Relaxed point defects in TeHf2N2 (Immm)

Each is one defect in a periodic cell, named by the atoms that it adds and removes. Nearby atoms may have rearranged, and its site needn't be the most stable one. Unless it was free, the lattice is the bulk crystal's, which may come from another functional.

One interstitial Te atom (Hf48N48Te25, charge -2), relaxed in r2SCAN:
121
Lattice="-7.9788 7.6519 0 7.9788 7.6519 0 -1.9947 1.913 -18.8159" pbc="T T T"
Te 1.568 5.911 -18.811
Te 2.222 9.61 -18.771
Te 5.718 9.591 -18.769
Te -1.532 13.557 -18.813
Te -3.993 10.984 -18.511
Hf -5.993 7.684 -16.558
Hf -1.983 7.684 -16.555
Hf -1.979 3.855 -16.52
Hf 1.994 7.699 -16.498
Hf 1.982 11.508 -16.521
Hf -5.871 11.554 -16.479
Hf -2.105 11.559 -16.482
Hf -1.991 15.351 -16.5
N -3.988 3.856 -15.862
N 0.038 3.87 -15.876
N -3.988 7.648 -15.909
N -0.035 11.524 -15.878
N -7.969 7.688 -15.831
N -0.007 7.688 -15.832
N 3.991 7.729 -15.849
N -5.992 5.761 -15.486
N -1.984 5.76 -15.485
N 2.021 5.811 -15.454
N -5.953 9.586 -15.539
N -2.023 9.587 -15.541
N -3.988 11.551 -15.517
N -2.018 13.462 -15.455
N -1.972 1.963 -15.444
N 1.976 9.617 -15.443
Hf -3.989 5.769 -14.871
Hf 0.003 5.767 -14.851
Hf -7.949 9.621 -14.862
Hf -0.027 9.623 -14.864
Hf 0 13.42 -14.851
Hf -3.987 9.554 -14.819
Hf 3.991 9.625 -14.841
Hf -3.988 13.495 -14.736
Te -3.987 3.871 -12.525
Te 0.02 3.855 -12.531
Te -7.977 7.684 -12.522
Te -3.992 7.663 -12.547
Te 0.002 7.686 -12.527
Te 3.993 7.733 -12.494
Te -0.022 11.507 -12.532
Te -3.989 11.491 -12.444
Hf -1.993 3.818 -10.273
Hf -5.993 7.648 -10.272
Hf -1.989 7.642 -10.275
Hf 1.987 7.65 -10.26
Hf 1.99 11.467 -10.275
Hf -1.989 15.297 -10.255
Hf -5.968 11.469 -10.246
Hf -2.013 11.475 -10.244
N -1.994 5.728 -9.51
N 1.996 5.734 -9.497
N -5.984 9.551 -9.481
N -1.998 9.551 -9.495
N 1.992 9.558 -9.489
N 5.984 9.558 -9.49
N -1.998 13.387 -9.48
N 1.99 13.381 -9.519
N -0.002 3.812 -9.302
N -3.99 7.636 -9.323
N -0.003 7.641 -9.304
N 3.987 7.647 -9.295
N 0 11.466 -9.301
N 3.987 11.464 -9.315
N 0.001 15.295 -9.298
N -3.991 11.465 -9.25
Hf -0.003 1.902 -8.527
Hf -3.997 5.724 -8.549
Hf 0.002 5.723 -8.537
Hf 3.982 5.735 -8.514
Hf -3.984 9.538 -8.525
Hf -0.009 9.553 -8.534
Hf 3.99 9.554 -8.53
Hf 0.006 13.376 -8.533
Te -2.007 5.685 -6.289
Te 1.984 5.686 -6.288
Te -5.981 9.504 -6.269
Te -1.995 9.519 -6.281
Te 1.983 9.509 -6.271
Te 5.979 9.505 -6.275
Te 1.993 13.334 -6.302
Te -1.992 13.352 -6.259
Hf 2.025 3.736 -3.964
Hf -1.994 3.755 -3.959
Hf -5.977 7.619 -3.962
Hf -1.994 7.581 -3.977
Hf 1.989 7.62 -3.961
Hf -1.993 11.425 -3.955
Hf 1.966 11.388 -3.965
Hf 5.986 7.607 -3.937
N 0.021 3.731 -3.364
N 3.97 11.384 -3.363
N -3.976 7.595 -3.314
N -0.011 7.594 -3.315
N 3.979 7.623 -3.322
N -3.965 11.41 -3.273
N -0.021 11.411 -3.273
N 0.014 15.274 -3.319
N 2.012 5.667 -3.056
N 1.982 13.318 -3.059
N -1.994 5.658 -2.962
N -1.993 9.5 -3.022
N -5.942 9.504 -2.907
N 1.956 9.505 -2.907
N 5.986 9.514 -2.925
N -1.991 13.359 -2.942
Hf 0.015 1.87 -2.282
Hf -4.018 5.681 -2.32
Hf 0.031 5.682 -2.324
Hf 3.974 5.676 -2.29
Hf 3.979 9.523 -2.284
Hf 0.02 13.328 -2.286
Hf -3.938 9.474 -2.196
Hf -0.048 9.478 -2.196
Te -4.807 7.318 -0.136
Te 0.797 7.31 -0.136
Te -3.798 3.765 -0.004
Te -0.13 3.759 -0.002

One interstitial Te atom (Hf48N48Te25, charge -1, atomic moments summing to 0.7 μB), relaxed in r2SCAN:
121
Lattice="-7.9788 7.6519 0 7.9788 7.6519 0 -1.9947 1.913 -18.8159" pbc="T T T"
Te -2.117 5.685 -18.814
Te 1.7 5.88 -18.792
Te 2.384 9.596 -18.792
Te 5.583 9.599 -18.792
Te -1.687 13.53 -18.793
Te -3.991 10.607 -18.704
Hf -5.901 11.509 -16.565
Hf -2.076 11.508 -16.566
Hf -1.984 3.858 -16.499
Hf -6.011 7.673 -16.549
Hf -1.966 7.672 -16.547
Hf 1.994 7.662 -16.479
Hf 1.986 11.511 -16.5
Hf -1.992 15.315 -16.48
N 0.037 3.853 -15.887
N -3.989 7.644 -15.902
N -0.036 11.505 -15.889
N -3.989 3.848 -15.85
N -7.976 7.666 -15.804
N -0.001 7.665 -15.803
N 3.991 7.702 -15.832
N -3.989 11.533 -15.676
N -5.958 9.579 -15.562
N -2.019 9.579 -15.561
N -1.975 1.952 -15.458
N -1.982 5.748 -15.476
N 2.015 5.768 -15.48
N 1.978 9.604 -15.459
N -2.013 13.42 -15.481
N 1.983 13.399 -15.479
Hf -3.989 5.769 -14.855
Hf -7.953 9.611 -14.855
Hf -0.024 9.611 -14.856
Hf 0.013 5.742 -14.836
Hf -3.989 9.556 -14.845
Hf 3.991 9.605 -14.83
Hf -3.988 13.432 -14.772
Hf -0.011 13.394 -14.838
Te 0.009 3.835 -12.532
Te -3.986 3.854 -12.519
Te -7.977 7.677 -12.52
Te -3.992 7.671 -12.547
Te 0.002 7.677 -12.52
Te 3.993 7.698 -12.502
Te -3.991 11.472 -12.491
Te -0.012 11.486 -12.536
Hf -1.996 3.821 -10.262
Hf -5.992 7.649 -10.269
Hf -1.987 7.641 -10.269
Hf 1.991 7.65 -10.257
Hf -5.975 11.47 -10.254
Hf -2.004 11.475 -10.257
Hf 1.995 11.469 -10.267
Hf -1.99 15.299 -10.256
N -1.993 5.73 -9.49
N 1.996 5.733 -9.494
N -5.983 9.556 -9.484
N -1.995 9.554 -9.5
N 1.994 9.56 -9.483
N 5.985 9.56 -9.483
N -1.996 13.386 -9.487
N 1.993 13.383 -9.507
N 0.001 3.816 -9.302
N -3.989 7.64 -9.318
N -0.001 7.643 -9.297
N 3.989 7.648 -9.293
N -3.988 11.468 -9.28
N -0.001 11.469 -9.306
N 3.988 11.469 -9.304
N 0.002 15.298 -9.296
Hf -0.002 1.905 -8.526
Hf -3.998 5.731 -8.537
Hf 0.007 5.727 -8.528
Hf 3.985 5.734 -8.523
Hf -3.983 9.547 -8.532
Hf -0.009 9.557 -8.532
Hf 3.992 9.556 -8.525
Hf 0.005 13.38 -8.532
Te -2.001 5.71 -6.262
Te 1.993 5.705 -6.277
Te -5.977 9.528 -6.263
Te -1.998 9.526 -6.282
Te 1.981 9.528 -6.262
Te 5.985 9.542 -6.267
Te -1.992 13.375 -6.265
Te 1.993 13.355 -6.284
Hf -1.993 3.801 -3.951
Hf 2.024 3.766 -3.964
Hf -5.969 7.644 -3.954
Hf -1.994 7.598 -3.955
Hf 1.981 7.643 -3.951
Hf 5.986 7.634 -3.952
Hf -1.994 11.444 -3.978
Hf 1.966 11.415 -3.966
N 0.019 3.775 -3.342
N -7.962 7.642 -3.322
N -3.972 7.615 -3.265
N -0.016 7.614 -3.263
N 3.976 7.641 -3.323
N -3.966 11.438 -3.279
N -0.021 11.437 -3.279
N 3.972 11.425 -3.344
N 2.006 5.69 -3.025
N -1.994 9.541 -3.046
N 1.985 13.341 -3.032
N -1.994 5.684 -2.906
N -5.944 9.534 -2.91
N 1.957 9.534 -2.907
N 5.986 9.541 -2.942
N -1.992 13.383 -2.946
Hf 0.013 1.904 -2.3
Hf -4.029 5.702 -2.284
Hf 0.041 5.702 -2.281
Hf 3.983 5.697 -2.304
Hf 3.98 9.556 -2.3
Hf 0.01 13.348 -2.304
Hf -3.928 9.503 -2.191
Hf -0.06 9.504 -2.19
Te -5.064 7.34 -0.061
Te 1.068 7.345 -0.054
Te -3.857 3.772 -0.001

One interstitial Hf atom (Hf49N48Te24, charge +4), loosely relaxed in r2SCAN:
121
Lattice="-7.9788 7.6519 0 7.9788 7.6519 0 -1.9947 1.913 -18.8159" pbc="T T T"
Te -5.374 5.768 -18.775
Te -5.384 13.345 -18.787
Te -6.526 9.572 -18.722
Hf -2.044 3.836 -16.627
Hf -1.976 7.643 -16.635
Hf 1.982 7.64 -16.596
Hf -1.975 11.484 -16.628
Hf 1.981 11.484 -16.59
Hf -2.043 15.286 -16.627
Hf -5.998 7.639 -16.492
Hf -5.996 11.483 -16.487
N -0.049 3.795 -15.898
N 0 7.633 -15.895
N 3.959 7.633 -15.883
N -3.979 7.692 -15.906
N -3.977 11.434 -15.901
N 0 11.491 -15.885
N 3.958 11.49 -15.879
N -0.048 15.33 -15.897
N -2.02 5.743 -15.584
N -1.924 9.561 -15.609
N 1.985 9.56 -15.563
N 5.891 9.562 -15.607
N -2.019 13.384 -15.576
N 1.974 5.705 -15.517
N -6.005 5.769 -15.514
N -5.999 9.565 -15.064
Hf -3.987 5.723 -14.91
Hf -0.035 5.752 -14.916
Hf -8.141 9.562 -14.943
Hf -3.86 9.561 -14.937
Hf 0.013 9.56 -14.889
Hf 3.949 9.561 -14.885
Hf -3.988 13.403 -14.908
Hf -0.034 13.374 -14.909
Te -3.972 3.835 -12.551
Te -0.077 3.929 -12.554
Te -0.023 7.631 -12.555
Te 4.001 7.638 -12.552
Hf -6.009 9.565 -12.616
Te -0.017 11.489 -12.551
Te -0.081 15.201 -12.551
Te -3.937 7.557 -12.546
Te -3.927 11.562 -12.545
N -6.025 9.564 -10.662
Hf 1.998 7.653 -10.286
Hf 2 11.475 -10.284
Hf -2.075 3.838 -10.242
Hf -1.905 7.646 -10.245
Hf -1.903 11.482 -10.243
Hf -2.076 15.29 -10.243
Hf -5.979 7.595 -10.107
Hf -5.978 11.533 -10.105
N -1.995 5.744 -9.484
N 1.997 5.802 -9.451
N -1.934 9.564 -9.472
N 2 9.564 -9.508
N 5.934 9.564 -9.485
N -1.995 13.384 -9.485
N 1.997 13.327 -9.448
N -3.985 3.83 -9.291
N 0.003 7.649 -9.298
N 3.993 7.646 -9.295
N 0.004 11.479 -9.294
N 0.061 3.774 -9.181
N -7.918 7.702 -9.182
N -4.056 7.715 -9.177
N -4.056 11.412 -9.174
Hf -3.987 5.736 -8.469
Hf 0.003 5.745 -8.469
Hf 3.992 5.741 -8.471
Hf 0.072 9.564 -8.501
Hf 3.932 9.563 -8.504
Hf 0.003 13.384 -8.468
Hf -0.292 1.911 -8.383
Hf -3.681 9.563 -8.358
Te -5.977 9.576 -6.402
Te 1.998 5.745 -6.266
Te 2.007 9.586 -6.262
Te -1.995 13.378 -6.251
Te 1.998 13.364 -6.258
Te -1.996 5.734 -6.249
Te -1.828 9.567 -6.193
Te 5.848 9.57 -6.207
Hf 2.006 3.83 -3.984
Hf -5.968 7.641 -3.972
Hf -1.998 3.839 -3.929
Hf -1.992 7.635 -3.921
Hf 2.004 7.649 -3.95
Hf 5.982 7.636 -3.93
Hf -1.986 11.492 -3.926
Hf 2.006 11.484 -3.939
N -3.992 3.833 -3.266
N 0.007 3.826 -3.328
N -7.962 7.647 -3.325
N -3.981 7.647 -3.269
N 0.014 7.647 -3.301
N 3.996 7.647 -3.279
N -3.992 11.477 -3.294
N 0.006 11.484 -3.297
N 2.005 5.728 -2.963
N -5.972 9.562 -3.002
N 2.004 9.564 -2.951
N -1.991 1.914 -2.944
N -1.991 5.733 -2.923
N -5.972 5.751 -2.941
N -1.993 9.567 -2.941
N -1.993 13.389 -2.923
Hf 0.015 1.912 -2.311
Hf 0.017 5.731 -2.282
Hf 3.985 5.733 -2.259
Hf -3.987 9.574 -2.276
Hf 0.009 9.562 -2.281
Hf 3.993 9.56 -2.26
Hf 0.015 13.397 -2.278
Hf -3.988 5.735 -2.244
Te 0.624 3.809 -0.039
Te 3.386 7.649 -0.001
Te -0.595 7.652 -0.035
Te 7.392 7.659 -0.035
Te 0.628 11.482 -0.023

One interstitial Hf atom (Hf49N48Te24, charge +3, atomic moments summing to 0.7 μB), loosely relaxed in r2SCAN:
121
Lattice="-7.9788 7.6519 0 7.9788 7.6519 0 -1.9947 1.913 -18.8159" pbc="T T T"
Te -5.396 5.765 -18.782
Te -5.405 13.35 -18.796
Te -6.532 9.571 -18.742
Hf -2.044 3.83 -16.61
Hf 1.982 7.642 -16.581
Hf -1.976 7.651 -16.616
Hf -1.975 11.475 -16.61
Hf 1.981 11.483 -16.575
Hf -2.043 15.294 -16.611
Hf -5.998 7.648 -16.486
Hf -5.998 11.475 -16.484
N -0.048 3.802 -15.894
N 0.004 7.631 -15.884
N 3.959 7.629 -15.875
N -3.978 7.685 -15.901
N -3.977 11.441 -15.898
N 0.004 11.494 -15.875
N 3.958 11.495 -15.869
N -0.048 15.324 -15.894
N -2.017 5.744 -15.572
N -1.915 9.561 -15.606
N 1.987 9.561 -15.563
N 5.885 9.562 -15.608
N -2.017 13.383 -15.566
N 1.976 5.701 -15.511
N -6.003 5.773 -15.507
N -6.002 9.563 -15.127
Hf -3.985 5.731 -14.898
Hf -0.034 5.745 -14.903
Hf -8.114 9.562 -14.931
Hf -3.891 9.561 -14.923
Hf 0.009 9.56 -14.875
Hf 3.954 9.561 -14.873
Hf -3.986 13.395 -14.897
Hf -0.033 13.381 -14.898
Hf -5.995 9.563 -12.702
Te -3.984 3.834 -12.543
Te -0.079 3.916 -12.543
Te -3.919 7.565 -12.53
Te -0.009 7.631 -12.545
Te 3.992 7.642 -12.543
Te -0.01 11.49 -12.541
Te -3.92 11.556 -12.529
Te -0.082 15.21 -12.543
N -6.035 9.563 -10.632
Hf 1.999 7.653 -10.277
Hf 2 11.475 -10.275
Hf -2.064 3.844 -10.243
Hf -1.917 7.641 -10.244
Hf -1.916 11.486 -10.243
Hf -2.064 15.283 -10.244
Hf -5.979 7.61 -10.137
Hf -5.979 11.516 -10.137
N -1.995 5.745 -9.474
N -1.94 9.563 -9.47
N 2.003 9.563 -9.493
N 5.943 9.564 -9.491
N -1.995 13.383 -9.475
N 1.998 5.803 -9.443
N 1.998 13.325 -9.439
N -3.981 3.827 -9.292
N 3.998 7.649 -9.294
N 0.001 7.653 -9.297
N 0.002 11.475 -9.295
N 0.056 3.79 -9.193
N -7.924 7.685 -9.194
N -4.05 7.702 -9.186
N -4.051 11.424 -9.185
Hf -3.997 5.735 -8.474
Hf 0.012 5.746 -8.475
Hf 3.982 5.74 -8.476
Hf 0.065 9.564 -8.502
Hf 3.943 9.563 -8.506
Hf 0.012 13.381 -8.473
Hf -0.262 1.911 -8.429
Hf -3.706 9.563 -8.392
Te -5.976 9.566 -6.396
Te 1.998 5.759 -6.258
Te 2.011 9.571 -6.257
Te 1.997 13.374 -6.251
Te -1.999 5.745 -6.245
Te -1.849 9.557 -6.205
Te 5.884 9.557 -6.222
Te -1.998 13.395 -6.248
Hf 2.006 3.83 -3.983
Hf -5.968 7.642 -3.972
Hf 2.004 7.65 -3.95
Hf -1.996 3.839 -3.936
Hf -1.992 7.635 -3.927
Hf 5.983 7.636 -3.937
Hf -1.986 11.492 -3.933
Hf 2.006 11.482 -3.941
N -3.99 3.833 -3.272
N 0.007 3.827 -3.33
N -7.963 7.646 -3.328
N -3.98 7.646 -3.276
N 0.014 7.647 -3.305
N 3.998 7.647 -3.284
N -3.991 11.477 -3.298
N 0.006 11.484 -3.302
N -1.991 1.914 -2.95
N 2.005 5.729 -2.96
N -5.972 9.562 -3.001
N 2.005 9.564 -2.95
N -5.972 5.75 -2.941
N -1.99 5.733 -2.924
N -1.993 9.567 -2.946
N -1.993 13.389 -2.926
Hf 0.013 1.912 -2.31
Hf 0.016 5.732 -2.28
Hf 3.986 5.734 -2.26
Hf -3.986 9.573 -2.278
Hf 0.007 9.562 -2.281
Hf 3.995 9.561 -2.262
Hf 0.014 13.396 -2.278
Hf -3.987 5.735 -2.246
Te 0.601 3.809 -0.04
Te 3.388 7.65 -0.004
Te -0.591 7.652 -0.038
Te 7.39 7.659 -0.038
Te 0.605 11.481 -0.026

N in place of one Te atom (Hf48N49Te23, charge -1), loosely relaxed in r2SCAN:
120
Lattice="-7.9788 7.6519 0 7.9788 7.6519 0 -1.9947 1.913 -18.8159" pbc="T T T"
Hf -1.958 3.694 -16.949
Hf -5.996 11.472 -16.569
Hf 2.01 11.466 -16.579
Hf -5.967 7.628 -16.52
Hf 2.001 7.634 -16.526
Hf -2.009 7.657 -16.509
Hf -1.975 11.438 -16.479
Hf -2.004 15.19 -16.486
N -3.961 3.815 -16.01
N -0.019 3.809 -15.989
N 0.017 7.671 -15.879
N -3.993 11.473 -15.885
N 0.014 15.266 -15.876
N 3.989 7.607 -15.832
N -3.997 7.68 -15.817
N 0.023 11.472 -15.843
N 5.987 9.527 -15.732
N -1.983 5.784 -15.586
N -5.951 5.709 -15.526
N 1.987 5.709 -15.518
N -6.003 9.569 -15.51
N 2.02 9.565 -15.522
N -1.99 9.598 -15.447
N -1.981 13.369 -15.44
Hf -3.927 5.671 -14.919
Hf -0.044 5.692 -14.923
Hf -8.011 9.583 -14.944
Hf 4.036 9.6 -14.948
Hf -4.006 9.568 -14.837
Hf 0.033 9.552 -14.845
Hf -4.016 13.357 -14.834
Hf 0.044 13.366 -14.837
Te -3.962 3.804 -12.601
Te -0.003 3.801 -12.592
Te 0.004 7.611 -12.556
Te -3.999 7.615 -12.535
Te -7.982 7.67 -12.549
Te 4.001 7.668 -12.547
Te -3.996 11.466 -12.523
Te 0.02 11.46 -12.524
Hf -1.983 3.806 -10.297
Hf -5.975 7.641 -10.271
Hf -1.995 7.64 -10.288
Hf 2.004 7.635 -10.29
Hf -5.976 11.461 -10.276
Hf -1.987 11.467 -10.269
Hf 1.995 11.469 -10.288
Hf -1.99 15.293 -10.274
N -1.989 5.719 -9.532
N 2.004 5.722 -9.515
N -5.976 9.553 -9.478
N -1.989 9.551 -9.504
N 2.001 9.553 -9.52
N 5.992 9.555 -9.486
N -1.988 13.381 -9.504
N 2 13.378 -9.508
N 0.006 3.806 -9.336
N -3.981 7.638 -9.303
N 0.007 7.636 -9.323
N 3.993 7.642 -9.31
N -3.983 11.463 -9.307
N 0.009 11.466 -9.311
N 3.996 11.462 -9.349
N 0.006 15.296 -9.304
Hf 0 5.723 -8.553
Hf 0.012 9.548 -8.552
Hf 0.008 1.9 -8.529
Hf -3.976 5.719 -8.55
Hf 3.995 5.728 -8.535
Hf -3.981 9.55 -8.531
Hf 3.99 9.555 -8.549
Hf 0.006 13.38 -8.533
Te -1.994 5.698 -6.301
Te 1.987 5.704 -6.278
Te -5.979 5.755 -6.265
Te -1.987 9.543 -6.295
Te 2.018 9.544 -6.304
Te -1.978 13.416 -6.27
Te -1.965 1.893 -6.229
Te -5.996 9.545 -6.225
Hf 2.033 7.638 -3.983
Hf -2.01 7.655 -3.989
Hf -2.018 11.444 -3.986
Hf 2.042 11.453 -3.985
Hf -1.93 3.755 -3.91
Hf 1.953 3.776 -3.902
Hf -6.013 7.668 -3.876
Hf 6.034 7.686 -3.877
N 0.008 7.685 -3.383
N 0.017 11.455 -3.382
N -3.953 3.794 -3.298
N -4.005 7.656 -3.311
N 4.019 7.651 -3.304
N -3.994 11.446 -3.304
N 0.014 3.871 -3.245
N 0.006 15.265 -3.091
N -2 5.766 -3.013
N 2.022 9.555 -2.984
N -1.992 13.346 -2.989
N 2.015 5.758 -2.949
N -1.995 9.557 -2.937
N 2.013 13.352 -2.945
N -1.963 1.9 -2.816
N -6.001 9.547 -2.832
Hf -3.967 5.712 -2.304
Hf -0.011 5.743 -2.324
Hf 3.998 5.721 -2.298
Hf 0.024 9.523 -2.347
Hf -3.998 9.558 -2.253
Hf -0.006 13.277 -2.336
Hf 4.008 9.552 -2.245
Hf 0.039 1.779 -1.874
N 0.2 1.11 -0.003
Te 3.413 3.834 -0.002
Te -0.737 4.273 -0.009
Te -3.729 7.605 -0.004
Te 4.613 7.563 -0.003
Te 0.48 7.895 -0.01
Te 3.376 11.394 -0.003
Te -0.528 11.727 0.001

N in place of one Hf atom (Hf47N49Te24, charge +1), loosely relaxed in r2SCAN:
120
Lattice="-7.9788 7.6519 0 7.9788 7.6519 0 -1.9947 1.913 -18.8159" pbc="T T T"
Te -1.965 9.593 -18.812
Te 1.064 9.578 -18.8
N -7.973 8.041 -17.232
Hf -1.996 3.727 -16.5
Hf 1.969 7.573 -16.473
Hf -5.886 7.766 -16.484
Hf -5.974 11.4 -16.47
Hf 1.975 11.527 -16.477
Hf -2.091 15.444 -16.509
Hf -1.978 7.541 -16.444
Hf -1.982 11.556 -16.439
N 0.003 4.012 -16.188
N -0.001 15.285 -16.04
N -3.918 7.621 -15.799
N 0.001 7.591 -15.779
N 3.92 7.627 -15.819
N -3.917 11.519 -15.798
N 3.919 11.511 -15.816
N 0.004 11.506 -15.712
N -5.837 9.571 -15.563
N 5.848 9.572 -15.563
N -6.029 5.791 -15.463
N -1.946 9.561 -15.521
N 1.954 9.557 -15.548
N -1.945 13.461 -15.456
N -2.028 5.69 -15.42
N 2.027 5.71 -15.414
Hf 0.004 5.598 -14.919
Hf -4.001 5.716 -14.796
Hf 0 9.511 -14.818
Hf -3.945 9.569 -14.814
Hf 3.946 9.573 -14.83
Hf 0.007 13.333 -14.768
Hf -3.979 13.402 -14.796
Te -7.974 8.031 -12.551
Te -0.001 3.571 -12.542
Te -0.004 7.534 -12.468
Te -4.002 7.661 -12.48
Te 4.003 7.669 -12.487
Te -3.992 11.478 -12.476
Te 3.997 11.464 -12.481
Te 0.003 11.594 -12.449
Hf -1.997 3.836 -10.228
Hf -5.978 7.692 -10.225
Hf -2.004 7.67 -10.223
Hf 2.003 7.67 -10.227
Hf -5.979 11.484 -10.224
Hf -2.024 11.509 -10.213
Hf 2.022 11.514 -10.213
Hf -1.999 15.344 -10.234
N -5.98 5.777 -9.451
N -1.995 5.753 -9.465
N 1.997 5.752 -9.47
N -1.992 9.589 -9.466
N 1.993 9.592 -9.474
N -1.999 13.428 -9.465
N -2.004 1.938 -9.442
N -5.975 9.587 -9.425
N 0 3.84 -9.295
N -3.993 3.851 -9.262
N -7.98 7.682 -9.299
N -3.982 7.677 -9.26
N 0.002 7.672 -9.271
N 3.982 7.678 -9.27
N -3.986 11.5 -9.256
N 0 11.509 -9.28
Hf -0.003 1.933 -8.502
Hf -3.981 5.766 -8.497
Hf 0.004 5.759 -8.517
Hf 3.983 5.768 -8.503
Hf -3.978 9.583 -8.487
Hf 0.003 9.591 -8.518
Hf 3.979 9.585 -8.497
Hf -0.002 13.418 -8.516
Te 1.996 5.732 -6.258
Te -1.983 5.771 -6.265
Te 5.979 9.548 -6.259
Te -1.983 9.567 -6.261
Te 1.992 9.593 -6.255
Te -1.995 13.428 -6.265
Te -5.98 5.78 -6.236
Te -5.982 9.549 -6.229
Hf -2.002 3.82 -4.008
Hf 1.997 3.791 -3.979
Hf -1.98 7.661 -3.969
Hf 1.991 7.661 -3.977
Hf 5.96 7.661 -3.958
Hf -1.999 11.509 -4.007
Hf 1.997 11.536 -3.978
Hf -5.979 7.662 -3.903
N -0.005 3.804 -3.359
N -0.005 11.526 -3.355
N -3.992 3.855 -3.34
N -3.972 7.662 -3.278
N 0.011 7.662 -3.312
N 3.98 7.66 -3.27
N -3.991 11.475 -3.341
N -0.017 15.312 -3.285
N -2.015 1.938 -2.976
N -1.983 5.732 -2.974
N 1.996 5.718 -2.995
N -1.982 9.596 -2.984
N 1.996 9.608 -2.998
N -2.015 13.388 -2.963
N -5.984 5.765 -2.855
N -5.985 9.561 -2.863
Hf 0.01 5.674 -2.356
Hf 0.01 9.646 -2.36
Hf -0.039 1.914 -2.274
Hf -3.95 5.727 -2.284
Hf 3.966 5.71 -2.308
Hf -3.948 9.597 -2.292
Hf 3.967 9.611 -2.309
Hf -0.037 13.411 -2.266
Te -3.709 3.758 -0.017
Te 0.247 3.892 -0.029
Te -3.168 7.677 -0.026
Te 7.089 7.696 -0.045
Te 0.217 11.408 -0.022
Te -3.755 11.54 -0.013

N in place of one Hf atom (Hf47N49Te24, charge -1), loosely relaxed in r2SCAN:
120
Lattice="-7.9788 7.6519 0 7.9788 7.6519 0 -1.9947 1.913 -18.8159" pbc="T T T"
Te -5.453 5.767 -18.8
Te -6.521 9.57 -18.804
Te 1.45 9.582 -18.805
Te -5.442 13.419 -18.813
Hf -1.983 3.832 -16.561
Hf -5.997 11.481 -16.556
Hf -1.977 11.507 -16.555
Hf -5.98 7.666 -16.523
Hf -1.995 7.669 -16.545
Hf 1.992 7.668 -16.539
Hf 1.978 11.506 -16.546
Hf -1.999 15.318 -16.529
N -3.991 3.839 -15.909
N -0.002 3.829 -15.888
N -3.986 7.671 -15.877
N -0.002 7.668 -15.859
N 3.986 7.67 -15.88
N -3.986 11.494 -15.913
N -0.001 11.506 -15.854
N -7.98 7.664 -15.846
N -1.991 1.931 -15.511
N -1.996 5.742 -15.534
N 1.983 5.743 -15.53
N -5.994 5.755 -15.495
N -5.979 9.586 -15.502
N -1.98 9.591 -15.532
N 1.99 9.59 -15.523
N -1.996 13.406 -15.505
Hf -3.983 5.726 -14.878
Hf -0.002 5.743 -14.874
Hf -3.975 9.615 -14.88
Hf -0.001 9.593 -14.855
Hf 3.978 9.612 -14.878
Hf -3.996 13.378 -14.881
Hf -7.98 9.564 -14.841
Hf -0.002 13.424 -14.813
Te -3.729 7.658 -12.678
Te 3.717 7.657 -12.68
Te 0.003 3.833 -12.613
Te -4.01 3.859 -12.551
Te 0 7.63 -12.56
Te -3.963 11.521 -12.554
Te -7.973 7.694 -12.464
Te -0.002 11.462 -12.542
Hf -5.534 7.637 -10.495
Hf 5.531 7.642 -10.492
Hf -1.844 3.693 -10.291
Hf -1.888 7.551 -10.257
Hf 1.888 7.553 -10.258
Hf -6.126 11.345 -10.289
Hf -1.956 11.522 -10.242
Hf 1.949 11.525 -10.242
N -5.648 9.457 -9.754
N 5.645 9.463 -9.752
N -1.914 9.525 -9.628
N 1.907 9.528 -9.628
N -1.815 13.55 -9.621
N 1.798 13.553 -9.628
N -1.976 5.606 -9.469
N 1.98 5.61 -9.471
N 0.003 3.736 -9.432
N -3.826 7.545 -9.328
N 3.822 7.55 -9.326
N 0 7.525 -9.242
N -3.818 11.502 -9.246
N -0.005 11.473 -9.166
N 3.808 11.507 -9.245
Hf -3.899 9.548 -8.618
Hf -0.002 9.504 -8.558
Hf 3.892 9.553 -8.617
Hf -0.005 13.376 -8.554
Hf 0.003 5.554 -8.52
Hf -3.855 5.684 -8.471
Hf 3.865 5.686 -8.476
N -7.986 8.014 -8.298
N -7.985 9.062 -7.872
Te -5.981 5.765 -6.296
Te -1.936 9.546 -6.298
Te 1.927 9.552 -6.291
Te -1.994 13.416 -6.296
Te -1.948 5.729 -6.233
Te 1.963 5.718 -6.237
Te -5.68 9.602 -6.168
Te 5.667 9.609 -6.163
Hf -2.018 3.796 -3.963
Hf 2.012 3.793 -3.962
Hf -5.96 7.708 -3.984
Hf -1.993 7.664 -3.974
Hf 1.992 7.664 -3.973
Hf 5.958 7.71 -3.986
Hf -1.995 11.5 -3.99
Hf 1.992 11.502 -3.987
N -0.008 3.821 -3.304
N -7.975 7.68 -3.326
N -3.972 7.667 -3.286
N 0.003 7.664 -3.316
N 3.981 7.669 -3.285
N -3.981 11.49 -3.285
N -0.006 11.497 -3.326
N 3.967 11.49 -3.28
N -1.999 5.748 -2.957
N 1.995 5.749 -2.958
N -5.982 5.757 -2.975
N -1.989 9.581 -2.965
N 1.987 9.58 -2.963
N -2 13.408 -2.977
N -5.977 9.572 -2.901
N 5.973 9.574 -2.901
Hf -0.002 1.918 -2.276
Hf -0.001 5.732 -2.308
Hf -3.992 5.752 -2.29
Hf 3.988 5.752 -2.293
Hf -3.971 9.579 -2.276
Hf -0.001 9.582 -2.304
Hf 3.968 9.576 -2.272
Hf -0.002 13.429 -2.325
Te 0.543 3.852 0.001
Te 7.439 7.641 -0.002
Te -0.532 7.669 -0.014
Te 0.539 11.502 -0.007
